Relaxed structures from a DFT study of C on Si's site in TiSi2 (Fddd)

They can include metastable forms and reference structures, such as a clean host or a free molecule. Learned potentials proposed many of the starting structures, and made any amorphous part.

A periodic cell (CSi63Ti32), relaxed in PBEsol:
96
Lattice="0 8.1787 -8.4994 0 -8.1787 -8.4994 -9.5211 8.1787 0" pbc="T T T"
Si -1.189 -0.685 -14.874
Ti -1.194 2.151 -14.888
Si -3.609 3.362 -14.915
Si -5.96 4.796 -14.876
Ti -8.334 6.136 -14.868
Si -8.336 8.89 -14.871
Ti -2.308 4.145 -12.926
Si -2.363 1.358 -12.771
Si -4.755 2.756 -12.758
Si -4.76 5.43 -12.758
Si -0.002 -2.754 -12.731
Si -2.369 -1.331 -12.742
Ti -4.751 0.002 -12.749
Ti -7.143 4.092 -12.738
Si -7.141 6.84 -12.744
Ti -9.517 8.179 -12.745
Si -7.14 9.518 -12.749
Si -9.503 10.944 -12.75
Si -1.206 3.384 -10.662
Si -3.544 4.783 -10.673
Si -1.178 -4.804 -10.596
Ti -1.197 -2.054 -10.591
Si -3.564 -0.72 -10.616
Si -5.947 0.7 -10.623
Si -1.199 0.708 -10.626
Ti -8.33 2.035 -10.619
Ti -3.568 2.035 -10.635
Si -5.948 3.375 -10.627
Si -8.348 4.784 -10.584
Ti -5.95 6.118 -10.625
Ti -1.186 6.135 -10.635
Si -8.331 7.46 -10.623
Si -3.573 7.459 -10.626
Si -5.955 8.878 -10.627
Ti -8.338 10.224 -10.628
Si -8.345 12.985 -10.64
Si -0.007 -6.827 -8.486
Si -2.417 -5.45 -8.532
Si -4.75 -1.348 -8.48
Ti -7.141 -0.001 -8.497
Ti -2.372 -0.019 -8.488
Si -4.754 1.33 -8.503
Si -0.002 1.329 -8.502
Si -7.138 2.748 -8.498
Si -2.377 2.749 -8.51
Ti -4.751 4.088 -8.514
Ti -0.005 4.087 -8.507
Si -7.138 5.424 -8.491
Si -2.379 5.42 -8.511
Si -4.758 6.836 -8.504
Si -0.003 6.845 -8.501
Si -9.51 6.867 -8.495
Ti -7.139 8.176 -8.497
Ti -2.382 8.172 -8.505
Si -4.766 9.51 -8.507
Si -7.146 10.932 -8.502
Si -7.15 13.601 -8.501
Ti -0.064 -4.058 -8.359
Si -2.306 -2.794 -8.368
C -1.336 -3.478 -6.543
Ti -3.537 -2.085 -6.356
Si -1.184 -0.773 -6.365
Si -5.953 -0.708 -6.372
Si -3.565 0.698 -6.374
Ti -5.947 2.041 -6.377
Ti -1.188 2.041 -6.377
Si -8.29 3.368 -6.353
Si -3.564 3.375 -6.379
Si -5.937 4.799 -6.375
Si -1.189 4.803 -6.373
Ti -8.351 6.103 -6.382
Ti -3.565 6.134 -6.377
Si -5.944 7.468 -6.375
Si -8.332 8.881 -6.374
Si -3.566 8.887 -6.38
Ti -5.955 10.218 -6.378
Si -8.333 11.554 -6.372
Si -0.012 -2.765 -4.286
Si -2.373 1.332 -4.252
Si -4.757 2.757 -4.255
Si -7.138 6.84 -4.259
Ti -9.52 8.171 -4.254
Si -2.381 -1.303 -4.247
Ti -4.761 0.003 -4.249
Ti -7.13 4.098 -4.247
Ti -2.374 4.088 -4.24
Si -4.743 5.423 -4.24
Si -7.138 9.515 -4.247
Si -9.52 10.932 -4.244
Si -1.185 0.706 -2.124
Ti -3.574 2.036 -2.138
Si -5.952 3.379 -2.128
Si -3.552 4.804 -2.102
Ti -5.946 6.131 -2.12
Si -8.329 7.466 -2.128
Ti -4.771 4.091 -0.009
